Relaxed structures from a DFT study of In on Cu's site at the 1/2⟨110⟩ 60° dislocation in Cu (Fm-3m)

They can include metastable forms and reference structures, such as a clean host or a free molecule. Learned potentials proposed many of the starting structures, and made any amorphous part.

The defect in the dipole's cell (Cu629In), relaxed in PBEsol with the first 420 atoms held:
630
Lattice="38.3183 0 -0.6299 1.134 24.7042 0.6525 0 0 7.559" pbc="T T T"
Cu 37.302 9.267 -0.253
Cu 34.447 11.239 -0.177
Cu 31.819 0.883 -0.057
Cu 28.772 2.868 -0.083
Cu 25.798 4.902 -0.086
Cu 21.376 4.965 -0.121
Cu 16.905 5.121 -0.135
Cu 22.924 6.986 -0.073
Cu 27.272 6.958 -0.053
Cu 31.613 7.018 -0.056
Cu 18.603 7.118 -0.092
Cu 35.933 7.139 -0.117
Cu 33.022 9.123 -0.106
Cu 30.176 11.139 -0.064
Cu 31.607 13.244 -0.091
Cu 36.321 1.027 0.007
Cu 33.232 2.956 -0.027
Cu 37.722 3.107 0.033
Cu 30.205 4.933 -0.049
Cu 34.618 5.036 -0.019
Cu 24.434 9.028 -0.037
Cu 28.729 9.04 -0.048
Cu 20.152 9.137 -0.045
Cu 1.882 7.311 0.271
Cu 33.239 19.514 0.436
Cu 31.522 23.528 0.525
Cu 34.638 21.572 0.59
Cu 36.044 23.65 0.636
Cu 2.519 1.179 0.718
Cu 0.779 5.183 0.729
Cu 37.773 19.651 0.664
Cu 39.147 21.733 0.676
Cu 3.948 3.23 0.837
Cu 36.519 17.538 0.844
Cu 7.054 1.239 0.867
Cu 38.01 13.446 0.908
Cu 11.574 1.232 0.953
Cu 8.514 3.272 1.002
Cu 5.376 5.264 1.049
Cu 36.582 11.314 0.997
Cu 35.155 15.408 1.004
Cu 13.071 3.241 1.051
Cu 19.151 5.034 1.129
Cu 14.624 5.216 1.125
Cu 9.965 5.306 1.124
Cu 38.073 7.225 1.056
Cu 35.164 9.186 1.094
Cu 33.741 13.292 1.095
Cu 29.57 0.842 1.157
Cu 34.068 0.947 1.237
Cu 31.001 2.902 1.207
Cu 23.59 4.921 1.154
Cu 28.002 4.907 1.194
Cu 32.408 4.977 1.225
Cu 20.756 7.04 1.176
Cu 25.098 6.959 1.198
Cu 29.444 6.98 1.209
Cu 33.777 7.071 1.185
Cu 16.478 7.215 1.163
Cu 8.213 7.37 1.197
Cu 12.332 7.409 1.169
Cu 26.582 9.021 1.222
Cu 22.288 9.067 1.22
Cu 30.876 9.075 1.191
Cu 18.027 9.23 1.212
Cu 13.807 9.441 1.219
Cu 9.595 9.493 1.25
Cu 28.043 11.108 1.226
Cu 32.311 11.181 1.15
Cu 32.265 17.403 1.168
Cu 35.471 3.026 1.258
Cu 36.843 5.107 1.274
Cu 5.38 9.435 1.33
Cu 6.79 11.538 1.327
Cu 15.279 11.455 1.26
Cu 11.032 11.574 1.276
Cu 8.23 13.638 1.325
Cu 12.496 13.624 1.302
Cu 9.696 15.72 1.333
Cu 6.839 17.767 1.347
Cu 3.883 19.775 1.335
Cu 2.234 23.81 1.326
Cu 4.005 7.338 1.35
Cu 2.533 11.462 1.442
Cu 3.964 13.57 1.393
Cu 1.111 15.571 1.445
Cu 5.401 15.675 1.358
Cu 2.503 17.683 1.365
Cu 11.186 17.778 1.36
Cu 8.288 19.837 1.367
Cu 5.296 21.849 1.355
Cu 9.753 21.882 1.421
Cu 6.732 23.905 1.412
Cu 1.119 9.351 1.524
Cu 11.227 23.913 1.505
Cu 32.362 21.517 1.75
Cu 0.26 1.11 1.93
Cu 35.528 19.575 1.856
Cu 36.899 21.653 1.904
Cu 33.785 23.576 1.852
Cu 38.3 23.733 1.927
Cu 1.669 3.186 1.986
Cu 38.663 17.619 2.031
Cu 4.785 1.219 2.052
Cu 9.318 1.248 2.18
Cu 6.231 3.251 2.2
Cu 3.078 5.236 2.17
Cu 38.716 11.397 2.162
Cu 37.29 15.494 2.156
Cu 34.39 17.446 2.242
Cu 10.794 3.279 2.294
Cu 37.302 9.267 2.267
Cu 34.447 11.239 2.343
Cu 35.876 13.363 2.262
Cu 28.772 2.868 2.437
Cu 25.798 4.902 2.434
Cu 21.376 4.965 2.399
Cu 16.905 5.121 2.384
Cu 7.662 5.286 2.365
Cu 12.299 5.29 2.387
Cu 22.924 6.986 2.447
Cu 18.603 7.118 2.427
Cu 35.933 7.139 2.403
Cu 14.389 7.326 2.424
Cu 10.282 7.41 2.438
Cu 33.022 9.123 2.414
Cu 31.607 13.244 2.429
Cu 33.018 15.344 2.383
Cu 31.819 0.883 2.463
Cu 36.321 1.027 2.526
Cu 33.232 2.956 2.492
Cu 30.205 4.933 2.47
Cu 34.618 5.036 2.501
Cu 27.272 6.958 2.466
Cu 31.613 7.018 2.463
Cu 6.117 7.343 2.503
Cu 24.434 9.028 2.483
Cu 28.729 9.04 2.472
Cu 20.152 9.137 2.475
Cu 15.915 9.339 2.473
Cu 7.49 9.461 2.54
Cu 11.7 9.499 2.49
Cu 30.176 11.139 2.456
Cu 13.156 11.537 2.525
Cu 37.722 3.107 2.552
Cu 4.665 11.505 2.634
Cu 8.911 11.566 2.556
Cu 6.098 13.609 2.611
Cu 10.362 13.648 2.569
Cu 7.548 15.706 2.6
Cu 11.843 15.705 2.593
Cu 4.669 17.732 2.61
Cu 9.011 17.784 2.611
Cu 1.675 19.72 2.579
Cu 6.086 19.815 2.609
Cu 10.493 19.836 2.647
Cu 3.066 21.799 2.589
Cu 7.524 21.876 2.647
Cu 4.482 23.87 2.623
Cu 3.256 9.406 2.669
Cu 1.828 13.517 2.715
Cu 3.254 15.63 2.651
Cu 8.982 23.918 2.724
Cu 1.882 7.311 2.79
Cu 33.239 19.514 2.956
Cu 31.522 23.528 3.045
Cu 34.638 21.572 3.11
Cu 2.519 1.179 3.238
Cu 0.779 5.183 3.249
Cu 37.773 19.651 3.183
Cu 39.147 21.733 3.195
Cu 36.044 23.65 3.156
Cu 7.054 1.239 3.387
Cu 3.948 3.23 3.357
Cu 38.01 13.446 3.427
Cu 36.519 17.538 3.364
Cu 11.574 1.232 3.472
Cu 8.514 3.272 3.521
Cu 36.582 11.314 3.517
Cu 35.155 15.408 3.524
Cu 13.071 3.241 3.571
Cu 19.151 5.034 3.649
Cu 14.624 5.216 3.644
Cu 5.376 5.264 3.569
Cu 9.965 5.306 3.644
Cu 38.073 7.225 3.576
Cu 35.164 9.186 3.614
Cu 33.741 13.292 3.615
Cu 29.57 0.842 3.676
Cu 31.001 2.902 3.727
Cu 23.59 4.921 3.674
Cu 28.002 4.907 3.713
Cu 32.408 4.977 3.744
Cu 20.756 7.04 3.696
Cu 25.098 6.959 3.718
Cu 29.444 6.98 3.729
Cu 33.777 7.071 3.705
Cu 16.478 7.215 3.683
Cu 8.213 7.37 3.717
Cu 12.332 7.409 3.689
Cu 26.582 9.021 3.741
Cu 22.288 9.067 3.739
Cu 30.876 9.075 3.711
Cu 18.027 9.23 3.732
Cu 13.807 9.441 3.739
Cu 28.043 11.108 3.746
Cu 32.311 11.181 3.669
Cu 32.265 17.403 3.688
Cu 34.068 0.947 3.757
Cu 35.471 3.026 3.777
Cu 36.843 5.107 3.793
Cu 5.38 9.435 3.849
Cu 9.595 9.493 3.769
Cu 6.79 11.538 3.847
Cu 15.279 11.455 3.779
Cu 11.032 11.574 3.796
Cu 8.23 13.638 3.844
Cu 12.496 13.624 3.822
Cu 2.234 23.81 3.846
Cu 4.005 7.338 3.87
Cu 3.964 13.57 3.913
Cu 5.401 15.675 3.878
Cu 9.696 15.72 3.853
Cu 2.503 17.683 3.885
Cu 6.839 17.767 3.866
Cu 11.186 17.778 3.88
Cu 3.883 19.775 3.854
Cu 8.288 19.837 3.887
Cu 5.296 21.849 3.875
Cu 9.753 21.882 3.941
Cu 6.732 23.905 3.932
Cu 1.119 9.351 4.043
Cu 2.533 11.462 3.961
Cu 1.111 15.571 3.965
Cu 11.227 23.913 4.024
Cu 32.362 21.517 4.27
Cu 0.26 1.11 4.449
Cu 35.528 19.575 4.376
Cu 36.899 21.653 4.424
Cu 33.785 23.576 4.372
Cu 38.3 23.733 4.447
Cu 1.669 3.186 4.505
Cu 38.663 17.619 4.55
Cu 4.785 1.219 4.571
Cu 9.318 1.248 4.7
Cu 6.231 3.251 4.719
Cu 3.078 5.236 4.69
Cu 38.716 11.397 4.681
Cu 37.29 15.494 4.676
Cu 10.794 3.279 4.814
Cu 37.302 9.267 4.786
Cu 35.876 13.363 4.781
Cu 34.39 17.446 4.762
Cu 21.376 4.965 4.919
Cu 16.905 5.121 4.904
Cu 7.662 5.286 4.885
Cu 12.299 5.29 4.907
Cu 18.603 7.118 4.947
Cu 35.933 7.139 4.922
Cu 14.389 7.326 4.943
Cu 33.022 9.123 4.934
Cu 34.447 11.239 4.862
Cu 31.607 13.244 4.948
Cu 33.018 15.344 4.902
Cu 31.819 0.883 4.982
Cu 36.321 1.027 5.046
Cu 28.772 2.868 4.956
Cu 33.232 2.956 5.012
Cu 25.798 4.902 4.953
Cu 30.205 4.933 4.99
Cu 34.618 5.036 5.02
Cu 22.924 6.986 4.966
Cu 27.272 6.958 4.986
Cu 31.613 7.018 4.983
Cu 6.117 7.343 5.022
Cu 10.282 7.41 4.958
Cu 24.434 9.028 5.003
Cu 28.729 9.04 4.992
Cu 20.152 9.137 4.994
Cu 15.915 9.339 4.992
Cu 11.7 9.499 5.01
Cu 30.176 11.139 4.975
Cu 13.156 11.537 5.045
Cu 37.722 3.107 5.072
Cu 7.49 9.461 5.06
Cu 8.911 11.566 5.076
Cu 6.098 13.609 5.131
Cu 10.362 13.648 5.089
Cu 7.548 15.706 5.12
Cu 11.843 15.705 5.113
Cu 4.669 17.732 5.129
Cu 9.011 17.784 5.13
Cu 1.675 19.72 5.099
Cu 6.086 19.815 5.129
Cu 3.066 21.799 5.109
Cu 4.482 23.87 5.142
Cu 3.256 9.406 5.188
Cu 4.665 11.505 5.153
Cu 1.828 13.517 5.234
Cu 3.254 15.63 5.17
Cu 10.493 19.836 5.167
Cu 7.524 21.876 5.167
Cu 8.982 23.918 5.244
Cu 1.882 7.311 5.31
Cu 33.239 19.514 5.476
Cu 34.638 21.571 5.63
Cu 31.522 23.528 5.564
Cu 37.773 19.651 5.703
Cu 39.147 21.733 5.715
Cu 36.044 23.65 5.675
Cu 2.519 1.179 5.758
Cu 0.779 5.183 5.768
Cu 7.054 1.239 5.907
Cu 3.948 3.23 5.877
Cu 38.01 13.446 5.947
Cu 36.519 17.538 5.883
Cu 11.574 1.232 5.992
Cu 8.514 3.272 6.041
Cu 36.582 11.314 6.036
Cu 35.155 15.408 6.043
Cu 13.071 3.241 6.09
Cu 5.376 5.264 6.088
Cu 38.073 7.225 6.096
Cu 35.164 9.186 6.133
Cu 33.741 13.292 6.134
Cu 29.57 0.842 6.196
Cu 31.001 2.902 6.247
Cu 23.59 4.921 6.194
Cu 28.002 4.907 6.233
Cu 19.151 5.034 6.168
Cu 14.624 5.216 6.164
Cu 9.965 5.306 6.164
Cu 20.756 7.04 6.215
Cu 25.098 6.959 6.237
Cu 29.444 6.98 6.249
Cu 33.777 7.071 6.224
Cu 16.478 7.215 6.202
Cu 8.213 7.37 6.236
Cu 12.332 7.409 6.209
Cu 30.876 9.075 6.231
Cu 32.311 11.181 6.189
Cu 32.265 17.403 6.207
Cu 34.068 0.947 6.277
Cu 35.471 3.026 6.297
Cu 32.408 4.977 6.264
Cu 36.843 5.107 6.313
Cu 26.582 9.021 6.261
Cu 22.288 9.067 6.259
Cu 18.027 9.23 6.251
Cu 13.807 9.441 6.258
Cu 9.595 9.493 6.289
Cu 28.043 11.108 6.265
Cu 15.279 11.455 6.299
Cu 11.032 11.574 6.316
Cu 12.496 13.624 6.342
Cu 4.005 7.338 6.389
Cu 5.38 9.435 6.369
Cu 6.79 11.538 6.367
Cu 3.964 13.57 6.433
Cu 8.23 13.638 6.364
Cu 5.401 15.675 6.397
Cu 9.696 15.72 6.373
Cu 2.503 17.683 6.404
Cu 6.839 17.767 6.386
Cu 11.186 17.778 6.4
Cu 3.883 19.775 6.374
Cu 8.288 19.837 6.406
Cu 5.296 21.849 6.395
Cu 2.234 23.81 6.365
Cu 2.533 11.462 6.481
Cu 1.111 15.571 6.484
Cu 9.753 21.882 6.461
Cu 6.732 23.905 6.452
Cu 11.227 23.913 6.544
Cu 1.119 9.351 6.563
Cu 32.362 21.517 6.789
Cu 35.528 19.575 6.895
Cu 36.899 21.653 6.944
Cu 33.785 23.576 6.892
Cu 0.26 1.11 6.969
Cu 1.669 3.186 7.025
Cu 38.3 23.733 6.966
Cu 4.785 1.219 7.091
Cu 38.663 17.619 7.07
Cu 9.318 1.248 7.22
Cu 6.231 3.251 7.239
Cu 3.078 5.236 7.209
Cu 38.716 11.397 7.201
Cu 37.29 15.494 7.196
Cu 10.794 3.279 7.334
Cu 35.876 13.363 7.301
Cu 34.39 17.446 7.281
Cu 7.662 5.286 7.405
Cu 12.299 5.29 7.426
Cu 33.018 15.344 7.422
Cu 6.117 7.343 7.542
Cu 14.389 7.326 7.463
Cu 10.282 7.41 7.478
Cu 15.915 9.339 7.512
Cu 11.7 9.499 7.53
Cu 7.49 9.461 7.58
Cu 13.156 11.537 7.565
Cu 8.911 11.566 7.595
Cu 10.362 13.648 7.61
Cu 7.548 15.706 7.64
Cu 11.843 15.705 7.633
Cu 4.669 17.732 7.649
Cu 1.675 19.72 7.619
Cu 6.086 19.815 7.648
Cu 3.066 21.799 7.628
Cu 3.256 9.406 7.708
Cu 4.665 11.505 7.673
Cu 6.098 13.609 7.651
Cu 3.254 15.63 7.69
Cu 9.011 17.784 7.651
Cu 10.493 19.836 7.686
Cu 7.524 21.876 7.688
Cu 4.482 23.87 7.662
Cu 1.828 13.517 7.754
Cu 8.982 23.918 7.763
Cu 18.335 1 -0.26
Cu 27.327 0.833 -0.151
Cu 22.836 0.857 -0.223
Cu 19.852 2.972 -0.18
Cu 24.318 2.873 -0.144
Cu 21.647 11.148 -0.005
Cu 25.914 11.093 -0.017
Cu 23.121 13.167 0.028
Cu 27.36 13.184 -0.008
Cu 28.776 15.287 0.004
Cu 30.152 17.395 0.032
Cu 24.564 15.242 0.058
Cu 25.959 17.357 0.109
Cu 21.835 17.258 0.159
Cu 24.193 19.452 0.186
Cu 28.681 19.461 0.205
Cu 25.574 21.492 0.284
Cu 20.938 21.605 0.277
Cu 22.484 23.557 0.338
Cu 30.094 21.497 0.386
Cu 27.011 23.512 0.398
Cu 20.588 0.907 1.018
Cu 16.079 1.096 0.986
Cu 25.074 0.826 1.065
Cu 22.088 2.905 1.094
Cu 26.544 2.859 1.145
Cu 17.602 3.063 1.068
Cu 29.481 13.209 1.219
Cu 30.89 15.31 1.21
Cu 23.783 11.098 1.252
Cu 19.516 11.238 1.256
Cu 20.989 13.236 1.295
Cu 25.242 13.167 1.273
Cu 16.747 13.468 1.299
Cu 22.464 15.224 1.34
Cu 26.669 15.264 1.296
Cu 18.231 15.481 1.343
Cu 13.982 15.658 1.338
Cu 28.046 17.38 1.348
Cu 23.901 17.32 1.379
Cu 19.764 17.489 1.396
Cu 15.509 17.684 1.382
Cu 26.416 19.447 1.442
Cu 17.119 19.691 1.435
Cu 12.696 19.812 1.406
Cu 21.694 19.473 1.485
Cu 30.948 19.479 1.537
Cu 23.246 21.472 1.517
Cu 18.678 21.671 1.499
Cu 14.203 21.825 1.471
Cu 15.707 23.82 1.549
Cu 27.823 21.483 1.58
Cu 24.731 23.5 1.619
Cu 20.21 23.643 1.583
Cu 29.261 23.511 1.714
Cu 13.826 1.179 2.232
Cu 22.829 0.844 2.296
Cu 18.332 1.004 2.258
Cu 19.851 2.973 2.338
Cu 15.341 3.159 2.321
Cu 27.318 0.825 2.367
Cu 24.315 2.867 2.374
Cu 21.647 11.149 2.515
Cu 25.913 11.094 2.503
Cu 17.396 11.349 2.517
Cu 23.123 13.164 2.549
Cu 27.36 13.185 2.512
Cu 28.775 15.287 2.524
Cu 18.867 13.357 2.557
Cu 14.625 13.561 2.56
Cu 24.57 15.236 2.578
Cu 20.344 15.353 2.598
Cu 16.113 15.583 2.601
Cu 21.849 17.329 2.645
Cu 25.961 17.352 2.63
Cu 30.152 17.395 2.551
Cu 17.652 17.603 2.649
Cu 13.352 17.744 2.632
Cu 24.075 19.433 2.684
Cu 28.683 19.459 2.723
Cu 19.377 19.6 2.694
Cu 14.903 19.763 2.681
Cu 16.434 21.758 2.745
Cu 11.977 21.867 2.71
Cu 25.529 21.459 2.8
Cu 20.952 21.562 2.765
Cu 17.952 23.737 2.823
Cu 13.466 23.882 2.792
Cu 30.094 21.496 2.904
Cu 22.472 23.537 2.859
Cu 26.988 23.494 2.917
Cu 20.587 0.913 3.535
Cu 16.08 1.095 3.507
Cu 25.072 0.824 3.585
Cu 22.087 2.907 3.611
Cu 17.602 3.063 3.588
Cu 26.543 2.858 3.663
Cu 29.48 13.21 3.738
Cu 30.89 15.31 3.729
Cu 23.783 11.097 3.773
Cu 19.516 11.239 3.775
Cu 20.989 13.24 3.812
Cu 25.242 13.166 3.795
Cu 16.747 13.468 3.819
Cu 22.463 15.231 3.845
Cu 26.669 15.263 3.818
Cu 18.231 15.48 3.861
Cu 13.982 15.658 3.857
Cu 23.902 17.318 3.898
Cu 28.047 17.379 3.869
Cu 19.764 17.489 3.906
Cu 15.51 17.684 3.902
Cu 26.424 19.444 3.946
Cu 21.703 19.465 3.89
Cu 17.121 19.691 3.946
Cu 12.696 19.812 3.927
Cu 23.244 21.467 4.04
Cu 18.678 21.674 4.009
Cu 14.203 21.825 3.991
Cu 30.949 19.479 4.057
Cu 27.828 21.482 4.094
Cu 24.728 23.498 4.141
Cu 20.206 23.653 4.089
Cu 15.707 23.82 4.071
Cu 29.263 23.511 4.231
Cu 22.834 0.859 4.814
Cu 18.335 1.002 4.779
Cu 13.825 1.179 4.752
Cu 15.342 3.158 4.84
Cu 27.327 0.832 4.886
Cu 24.318 2.873 4.893
Cu 19.851 2.974 4.858
Cu 21.647 11.149 5.034
Cu 25.914 11.093 5.023
Cu 17.395 11.346 5.036
Cu 27.36 13.184 5.032
Cu 28.776 15.287 5.044
Cu 23.12 13.168 5.067
Cu 18.863 13.348 5.076
Cu 14.624 13.56 5.08
Cu 24.564 15.241 5.099
Cu 20.334 15.332 5.116
Cu 16.112 15.582 5.12
Cu 21.838 17.268 5.13
Cu 30.152 17.395 5.071
Cu 25.96 17.356 5.153
Cu 17.65 17.599 5.169
Cu 13.351 17.744 5.151
Cu 24.2 19.444 5.18
Cu 28.684 19.46 5.243
Cu 19.335 19.598 5.196
Cu 14.905 19.762 5.201
Cu 20.931 21.621 5.25
Cu 11.977 21.867 5.23
Cu 25.577 21.487 5.315
Cu 16.437 21.756 5.264
Cu 17.958 23.734 5.344
Cu 13.466 23.883 5.312
Cu 30.096 21.497 5.423
Cu 27.012 23.51 5.435
Cu 22.48 23.562 5.375
Cu 16.08 1.094 6.026
Cu 25.088 0.843 6.105
Cu 20.59 0.915 6.057
Cu 22.088 2.909 6.133
Cu 17.602 3.062 6.108
Cu 26.548 2.865 6.184
Cu 30.89 15.31 6.249
Cu 23.782 11.099 6.291
Cu 19.516 11.236 6.295
Cu 20.988 13.233 6.333
Cu 25.241 13.168 6.314
Cu 29.481 13.21 6.258
Cu 16.745 13.465 6.338
Cu 26.668 15.264 6.337
Cu 22.458 15.227 6.371
Cu 18.226 15.471 6.382
Cu 13.981 15.658 6.377
Cu 23.891 17.324 6.419
Cu 28.048 17.379 6.388
Cu 19.755 17.462 6.43
Cu 15.508 17.683 6.421
Cu 12.697 19.813 6.446
In 21.777 19.491 6.467
Cu 26.433 19.452 6.474
Cu 17.121 19.689 6.47
Cu 18.685 21.669 6.535
Cu 14.204 21.825 6.51
Cu 30.948 19.48 6.577
Cu 27.837 21.49 6.617
Cu 23.349 21.56 6.561
Cu 20.215 23.647 6.618
Cu 15.709 23.82 6.589
Cu 24.769 23.542 6.66
Cu 29.268 23.515 6.752
Cu 13.825 1.179 7.271
Cu 15.341 3.159 7.359
Cu 17.395 11.345 7.556
Cu 18.863 13.346 7.597
Cu 14.624 13.56 7.6
Cu 20.334 15.327 7.639
Cu 16.112 15.582 7.641
Cu 17.65 17.599 7.689
Cu 13.351 17.744 7.671
Cu 14.905 19.762 7.72
Cu 11.977 21.867 7.75
Cu 19.332 19.598 7.753
Cu 16.437 21.756 7.784
Cu 13.466 23.883 7.831
Cu 17.958 23.734 7.863
